Relaxed surfaces of As2HgThO8 (I-4)

Miller indices refer to the conventional cell with roughly a = 5.1 Å, c = 11.6 Å. A slab's termination, or an adsorbate's site, needn't be the most stable one. Unless it was free, the lattice is the bulk crystal's, which may come from another functional.

A (100) slab (10 As, 5 Hg, 40 O and 5 Th atoms), relaxed in r2SCAN+rVV10:
60
Lattice="5.0973 0 0 0 11.5007 0 0 0 28.4365" pbc="T T F"
O 0.355 1.543 7.655
O 0.328 9.084 7.67
Hg 0.331 11.101 7.78
O 3.682 7.098 8.144
O 3.908 4.515 8.404
As 4.687 8.295 8.974
As 3.035 5.739 9.131
O 1.463 5.171 9.153
Th 0.233 2.945 9.268
O 3.599 9.326 9.721
O 0.767 7.743 10.047
O 2.155 2.19 10.273
O 4.601 1.124 10.489
O 3.359 6.5 10.626
O 1.074 10.481 10.918
O 3.987 3.883 11.061
Th 2.428 8.757 11.604
As 5.094 0.039 11.662
As 2.696 2.967 11.656
Hg 0.114 5.849 11.796
O 1.34 3.787 12.277
O 3.765 10.667 12.279
O 0.733 0.926 12.929
O 4.384 7.89 12.914
O 3.309 2.074 12.954
O 1.85 6.759 12.998
O 1.26 9.589 13.505
O 3.797 4.852 13.593
Hg 2.549 0.039 14.218
Th 0 2.891 14.218
As 2.549 5.799 14.218
As 0 8.714 14.218
O 1.301 4.852 14.844
O 3.837 9.589 14.931
O 3.248 6.759 15.439
O 4.365 0.926 15.507
O 1.788 2.074 15.483
O 0.713 7.89 15.523
O 3.757 3.787 16.16
O 1.332 10.667 16.158
Hg 4.984 5.849 16.64
As 0.004 0.039 16.775
As 2.401 2.967 16.78
Th 2.669 8.757 16.833
O 1.11 3.883 17.376
O 4.023 10.481 17.519
O 1.738 6.5 17.81
O 0.496 1.124 17.948
O 2.943 2.19 18.163
O 4.33 7.743 18.39
O 1.499 9.326 18.716
Th 4.864 2.945 19.169
O 3.634 5.171 19.284
As 2.063 5.739 19.306
As 0.411 8.295 19.462
O 1.189 4.515 20.033
O 1.415 7.098 20.293
Hg 4.766 11.101 20.657
O 4.742 1.543 20.781
O 4.77 9.084 20.766

A (112) slab (8 As, 4 Hg, 32 O and 4 Th atoms), relaxed in r2SCAN+rVV10 with the first 19 atoms held:
48
Lattice="6.7866 0 0 0 7.2087 0 0 0 27.5803" pbc="T T F"
O 1.517 6.83 11.593
O 5.798 5.837 12.088
As 0 0 12.262
As 3.393 1.802 12.262
Hg 0 3.604 12.262
Th 3.393 5.407 12.262
O 4.324 3.21 12.409
O 3.932 0.394 13.034
O 1.911 2.171 12.994
O 1.493 5.038 13.662
O 0.059 0.378 13.918
O 4.285 4.976 14.501
O 6.389 3.226 14.647
O 3.884 2.232 15.142
Hg 4.872 0 15.316
Th 1.479 1.802 15.316
As 4.872 3.604 15.316
As 1.479 5.407 15.316
O 2.409 6.815 15.463
O 4.011 7.203 8.07
O 5.461 4.447 8.262
O 1.536 5.071 8.276
O 3.182 2.916 8.55
As 4.962 5.934 8.794
O 0.585 2.452 8.931
Th 5.131 1.99 9.148
As 1.779 3.665 9.13
O 6.239 7.028 9.174
Hg 1.838 7.074 9.208
O 3.951 5.581 10.118
O 3.405 1.389 10.628
O 1.817 3.968 10.833
O 6.188 1.381 11.427
O 0.03 5.8 16.124
O 1.999 4.042 16.185
O 6.518 1.502 16.804
O 4.966 3.908 16.95
O 4.426 6.782 17.52
O 2.491 1.643 17.615
Th 6.067 5.251 18.423
As 3.501 0.594 18.536
As 6.423 1.622 18.488
Hg 2.87 3.662 18.615
O 4.755 1.81 18.983
O 0.352 3.083 18.962
O 0.057 0.152 19.148
O 4.37 4.717 19.486
O 2.81 7.14 19.825

A (100) slab (14 As, 7 Hg, 56 O and 7 Th atoms), relaxed in r2SCAN+rVV10 with the first 28 atoms held:
84
Lattice="5.0973 0 0 0 11.5007 0 0 0 33.5339" pbc="T T F"
Hg 2.549 0 14.218
Th 0 2.875 14.218
As 2.549 5.75 14.218
As 0 8.626 14.218
O 1.311 4.821 14.921
O 3.841 9.492 14.953
O 4.395 0.93 15.529
O 1.814 2.009 15.51
O 3.251 6.68 15.456
O 0.735 7.759 15.475
O 3.805 3.742 16.032
O 1.238 10.571 16.064
As 0 0 16.767
As 2.549 2.875 16.767
Hg 0 5.75 16.767
Th 2.549 8.626 16.767
O 1.292 3.742 17.502
O 3.86 10.571 17.47
O 0.703 0.93 18.005
O 3.283 2.009 18.023
O 1.846 6.68 18.078
O 4.363 7.759 18.059
O 3.786 4.821 18.613
O 1.257 9.492 18.581
Hg 2.549 0 19.316
Th 0 2.875 19.316
As 2.549 5.75 19.316
As 0 8.626 19.316
O 0.347 1.465 7.644
O 0.306 9.007 7.668
Hg 0.316 11.023 7.773
O 3.662 7.025 8.14
O 3.875 4.438 8.402
As 4.663 8.223 8.974
O 1.432 5.104 9.143
As 3.006 5.669 9.124
Th 0.212 2.87 9.256
O 3.578 9.258 9.72
O 0.743 7.672 10.048
O 2.118 2.149 10.305
O 4.575 1.048 10.478
O 3.328 6.423 10.622
O 1.049 10.412 10.935
O 4.001 3.801 11.061
Th 2.412 8.692 11.61
As 2.69 2.925 11.676
As 5.074 11.484 11.669
Hg 0.109 5.795 11.767
O 1.36 3.775 12.312
O 3.744 10.617 12.3
O 0.716 0.879 12.925
O 4.372 7.831 12.902
O 3.296 2.026 12.971
O 1.832 6.699 12.998
O 1.263 9.507 13.516
O 3.785 4.815 13.551
O 1.312 4.815 19.983
O 3.834 9.507 20.017
O 3.266 6.699 20.536
O 4.381 0.879 20.609
O 1.801 2.026 20.563
O 0.725 7.831 20.632
O 3.738 3.775 21.222
O 1.353 10.617 21.234
Hg 4.988 5.795 21.767
As 2.408 2.925 21.858
Th 2.685 8.692 21.924
As 0.024 11.484 21.865
O 1.097 3.801 22.473
O 4.049 10.412 22.599
O 1.769 6.423 22.912
O 0.522 1.048 23.056
O 2.98 2.149 23.229
O 4.354 7.672 23.486
O 1.52 9.258 23.814
Th 4.885 2.87 24.278
O 3.665 5.104 24.391
As 2.092 5.669 24.41
As 0.434 8.223 24.56
O 1.222 4.438 25.132
O 1.436 7.025 25.394
Hg 4.781 11.023 25.761
O 4.751 1.465 25.89
O 4.791 9.007 25.866
